Relaxed structures from a DFT study of a recoiling C atom in SiC (F-43m); bonded to 4 Si, 184-atom cell at 0 K, 54° from pointing at a bonded neighbour, on a line that passes 1.0 Å from the C atom 2.9 Å ahead

They can include metastable forms, forms that only their symmetry keeps from distorting, and reference structures, such as a clean host or a free molecule. Many lattices were held, and may come from another functional. Learned potentials proposed many of the starting structures, and made any amorphous part.

A supercell after a recoil (92 C and 92 Si atoms), relaxed in r2SCAN:
184
Lattice="-10.8899 4.3559 6.5339 2.178 2.178 13.0678 0 13.0678 4.3559" pbc="T T T"
Si 0.156 2.079 2.382
C -3.214 3.271 3.332
C -1.032 5.456 3.328
C -1.067 1.084 3.389
Si -2.146 2.191 4.443
Si -4.306 4.372 4.412
Si 0.036 4.385 4.445
Si -2.121 6.556 4.409
Si 0.042 8.765 4.403
C -7.553 5.452 5.443
C -5.407 3.272 5.49
C -1.052 3.285 5.519
C -3.213 5.461 5.492
C -5.389 7.642 5.494
C -1.02 7.66 5.475
C -3.184 9.856 5.485
C -0.951 12.099 5.485
Si -8.777 6.438 6.457
Si 0.03 2.197 6.612
Si -6.507 4.365 6.559
Si -2.139 4.378 6.594
Si -4.288 6.562 6.578
Si 0.029 6.578 6.6
Si -6.513 8.692 6.576
Si -2.092 8.752 6.555
Si -4.31 10.904 6.572
Si 0.062 10.948 6.593
Si -2.114 13.097 6.595
C -5.388 5.412 7.622
C -3.152 7.666 7.607
C -5.417 9.798 7.632
C -3.225 3.277 7.674
C 1.098 3.289 7.717
C -1.052 5.471 7.676
C -7.648 7.548 7.682
C -1.029 9.847 7.667
C -7.572 11.989 7.69
C -3.218 11.987 7.674
C -5.395 14.165 7.679
Si -6.518 6.42 8.696
Si -4.267 8.752 8.711
Si -4.306 4.359 8.76
Si 0.016 4.386 8.778
Si -2.129 6.569 8.751
Si -8.694 8.706 8.789
Si 0.038 8.75 8.775
Si -10.843 10.909 8.771
Si -6.487 10.878 8.782
Si -2.121 10.911 8.773
Si -8.663 13.093 8.766
Si -4.313 13.072 8.772
Si 0.025 13.074 8.829
Si -6.487 15.256 8.759
Si -8.792 4.496 8.914
C -5.139 7.318 9.568
C -3.172 5.416 9.846
C 1.111 5.486 9.844
C -1.049 3.276 9.855
C -7.564 5.49 9.933
C -1.047 7.648 9.86
C -9.744 7.658 9.929
C -3.193 9.821 9.856
C 1.128 9.816 9.886
C -7.696 9.893 9.873
C -9.78 12.037 9.851
C -5.41 11.984 9.865
C -1.057 11.99 9.896
C -7.581 14.191 9.865
C -3.239 14.165 9.876
C -5.606 8.505 10.058
Si -2.135 8.73 10.943
Si -4.332 10.889 10.949
Si -8.681 15.297 10.945
Si -4.326 15.262 10.95
Si -6.487 4.374 10.979
Si -2.109 4.352 10.954
Si -4.251 6.44 10.956
Si -8.661 6.582 11.008
Si 0.037 6.559 10.953
Si 0.035 10.899 10.972
Si -8.737 10.971 10.966
Si -6.501 13.094 10.951
Si -2.152 13.079 10.968
Si -6.756 8.992 11.233
C 1.114 3.308 11.981
C -1.034 5.46 12.048
C -3.246 7.636 12.026
C 1.13 11.992 12.049
C -9.758 14.207 12.034
C -5.435 14.205 12.046
C -1.055 14.17 12.046
C -9.758 5.468 12.064
C -5.405 5.471 12.063
C 1.134 7.628 12.055
C -7.643 7.666 12.149
C -9.776 9.842 12.067
C -1.052 9.808 12.056
C -7.599 12.024 12.055
C -3.247 11.998 12.05
C -7.671 16.456 12.053
C -5.419 9.915 12.166
Si -4.307 4.372 13.145
Si 0.07 4.361 13.131
Si -2.129 6.547 13.128
Si -4.324 8.736 13.147
Si 0.048 8.722 13.136
Si -2.143 10.91 13.132
Si -8.684 13.12 13.134
Si -4.33 13.107 13.137
Si 0.039 13.083 13.128
Si -6.539 15.316 13.138
Si -2.141 15.263 13.126
Si -6.49 6.569 13.156
Si -8.729 8.757 13.202
Si -6.512 10.985 13.203
C 1.228 5.37 14.239
C -7.58 5.467 14.225
C -3.212 5.461 14.219
C -5.4 7.648 14.232
C -1.018 7.613 14.222
C -7.598 9.85 14.247
C -3.215 9.814 14.224
C 1.134 9.819 14.221
C -9.768 12.024 14.218
C -1.049 12 14.22
C -7.594 14.203 14.228
C -3.228 14.185 14.223
C 1.132 14.172 14.207
C -5.411 16.369 14.223
C -5.406 12.045 14.259
C -9.776 16.345 14.282
Si -2.125 4.367 15.308
Si 0.087 6.507 15.315
Si -8.675 6.555 15.307
Si -4.299 6.552 15.301
Si -6.493 8.746 15.309
Si -2.113 8.723 15.305
Si -8.687 10.941 15.315
Si -4.307 10.92 15.31
Si 0.047 10.917 15.306
Si -6.499 13.122 15.326
Si -2.132 13.094 15.307
Si -8.674 15.265 15.339
Si -4.317 15.272 15.312
Si 0.041 15.262 15.285
C -5.386 5.455 16.369
C -7.582 7.649 16.383
C -3.206 7.64 16.382
C -5.396 9.831 16.389
C -1.034 9.823 16.393
C -7.586 12.019 16.396
C -3.216 12.005 16.398
C 1.137 12.025 16.383
C -5.402 14.19 16.412
C -1.04 14.193 16.389
C -7.578 16.354 16.418
C -3.223 16.36 16.4
Si -6.472 6.544 17.435
Si -8.688 8.754 17.442
Si -4.291 8.74 17.458
Si -6.491 10.923 17.468
Si -2.113 10.926 17.482
Si -8.671 13.082 17.503
Si -4.311 13.087 17.489
Si 0.088 13.143 17.468
Si -6.49 15.265 17.501
Si -2.13 15.27 17.485
Si -8.671 17.442 17.502
C -7.596 9.84 18.521
C -5.408 11.99 18.571
C -7.577 14.169 18.583
C -3.219 14.181 18.566
C -5.397 16.35 18.578
C -1.033 16.354 18.573
Si -8.553 6.672 19.52
Si -8.654 10.885 19.666
Si -6.486 13.079 19.67
Si -8.666 15.259 19.664
Si -4.308 15.255 19.665
Si -6.486 17.439 19.655
C -7.573 16.35 20.737
C -7.576 11.985 20.754
Si -8.663 17.441 21.814
C -7.557 18.522 22.867

A supercell after a recoil (92 C and 92 Si atoms), relaxed in r2SCAN:
184
Lattice="-10.8899 4.3559 6.5339 2.178 2.178 13.0678 0 13.0678 4.3559" pbc="T T T"
Si 0.15 2.082 2.379
C -3.208 3.269 3.345
C -1.019 5.456 3.347
C -1.067 1.084 3.394
Si -4.309 4.372 4.414
Si -2.119 6.555 4.413
Si 0.071 8.743 4.396
Si -2.146 2.191 4.455
Si 0.04 4.381 4.459
C -7.58 5.453 5.432
C -5.416 3.284 5.497
C -1.059 3.288 5.531
C -3.222 5.463 5.491
C -5.404 7.652 5.5
C -1.003 7.654 5.464
C -3.181 9.862 5.486
C -0.946 12.103 5.482
Si -8.869 6.434 6.383
Si -2.061 8.756 6.529
Si 0.02 2.197 6.622
Si -6.527 4.379 6.559
Si -2.151 4.386 6.602
Si -4.303 6.557 6.569
Si 0.038 6.574 6.598
Si -6.559 8.697 6.561
Si -4.307 10.931 6.56
Si 0.069 10.951 6.588
Si -2.109 13.098 6.597
C -7.825 7.543 7.545
C -5.432 5.455 7.633
C -3.108 7.643 7.563
C -5.418 9.828 7.618
C -3.252 3.315 7.697
C 1.079 3.286 7.733
C -1.062 5.477 7.679
C -1.027 9.85 7.666
C -7.572 11.975 7.7
C -3.218 11.993 7.681
C -5.395 14.162 7.692
Si -6.693 6.52 8.556
Si -4.179 8.753 8.553
Si -4.344 4.423 8.786
Si -0.002 4.389 8.777
Si -2.124 6.58 8.762
Si -8.712 8.691 8.766
Si 0.047 8.756 8.773
Si -10.841 10.906 8.778
Si -6.483 10.868 8.786
Si -2.133 10.903 8.775
Si -8.658 13.083 8.775
Si -4.314 13.076 8.783
Si 0.016 13.067 8.833
Si -6.489 15.258 8.765
Si -8.786 4.5 8.918
C -5.455 7.659 9.152
C 1.089 5.493 9.825
C -3.241 9.777 9.846
C -1.08 3.301 9.863
C -7.56 5.535 9.913
C -3.233 5.521 9.886
C -9.753 7.655 9.934
C -1.044 7.661 9.864
C -7.581 9.758 9.878
C 1.13 9.828 9.884
C -9.739 11.994 9.857
C -5.41 11.982 9.868
C -1.072 11.981 9.901
C -7.581 14.189 9.868
C -3.245 14.173 9.89
C -5.403 7.644 10.505
Si -8.682 15.299 10.943
Si -6.471 4.418 10.975
Si -2.136 4.393 10.964
Si -8.677 6.579 11.025
Si 0.037 6.565 10.955
Si -2.123 8.728 10.973
Si -8.676 10.896 10.959
Si -4.34 10.877 10.953
Si 0.038 10.905 10.977
Si -6.5 13.092 10.954
Si -2.163 13.079 10.976
Si -4.336 15.28 10.964
Si -4.166 6.548 11.171
Si -6.64 8.745 11.175
C 1.102 3.309 11.97
C -7.585 12.001 12.044
C -9.75 14.201 12.031
C -9.775 5.459 12.073
C -5.382 5.455 12.118
C -1.024 5.467 12.063
C 1.129 7.64 12.055
C -9.765 9.829 12.074
C -5.418 9.839 12.106
C -1.046 9.823 12.063
C -3.254 11.985 12.051
C 1.126 11.999 12.055
C -5.439 14.209 12.051
C -1.073 14.176 12.056
C -7.674 16.459 12.053
C -7.685 7.638 12.199
C -3.106 7.662 12.175
Si 0.073 4.358 13.132
Si 0.054 8.728 13.15
Si -2.142 10.913 13.143
Si -8.674 13.108 13.123
Si -4.338 13.102 13.136
Si 0.029 13.089 13.134
Si -6.54 15.328 13.139
Si -2.164 15.282 13.133
Si -4.298 4.357 13.176
Si -2.059 6.547 13.205
Si -6.501 6.552 13.183
Si -8.736 8.747 13.217
Si -4.294 8.74 13.174
Si -6.505 10.937 13.168
C 1.23 5.371 14.241
C -7.589 5.453 14.245
C -3.195 5.454 14.244
C -5.396 7.646 14.239
C -7.597 9.842 14.247
C -3.209 9.828 14.248
C 1.136 9.825 14.231
C -9.765 12.026 14.213
C -5.41 12.021 14.24
C -1.052 12.004 14.228
C -7.593 14.204 14.219
C -3.239 14.188 14.223
C 1.118 14.175 14.215
C -5.418 16.389 14.227
C -0.972 7.618 14.274
C -9.775 16.35 14.284
Si -2.117 4.361 15.324
Si -4.295 6.549 15.308
Si 0.111 6.506 15.343
Si -8.688 6.552 15.312
Si -6.496 8.744 15.31
Si -2.105 8.727 15.323
Si -8.689 10.94 15.306
Si -4.309 10.924 15.317
Si 0.047 10.921 15.314
Si -6.5 13.116 15.309
Si -2.139 13.1 15.31
Si -8.666 15.274 15.337
Si -4.325 15.285 15.31
Si 0.022 15.273 15.284
C -5.387 5.45 16.369
C -7.592 7.646 16.377
C -3.209 7.644 16.39
C -5.403 9.834 16.39
C -1.034 9.83 16.408
C -7.594 12.03 16.383
C -3.222 12.013 16.403
C 1.15 12.014 16.388
C -5.408 14.194 16.4
C -1.041 14.193 16.39
C -7.573 16.377 16.41
C -3.224 16.367 16.402
Si -6.48 6.538 17.425
Si -8.718 8.759 17.412
Si -4.306 8.741 17.46
Si -6.51 10.93 17.451
Si -2.118 10.935 17.486
Si -8.673 13.091 17.498
Si -4.319 13.099 17.483
Si 0.096 13.145 17.465
Si -6.491 15.273 17.496
Si -2.127 15.277 17.481
Si -8.675 17.443 17.506
C -7.649 9.855 18.464
C -5.424 12.005 18.556
C -7.582 14.179 18.581
C -3.222 14.191 18.559
C -5.397 16.336 18.596
C -1.031 16.352 18.578
Si -8.551 6.689 19.509
Si -8.663 10.889 19.656
Si -6.497 13.084 19.668
Si -4.309 15.248 19.677
Si -8.669 15.263 19.669
Si -6.49 17.429 19.665
C -7.574 16.343 20.749
C -7.588 11.993 20.752
Si -8.668 17.441 21.818
C -7.561 18.522 22.866
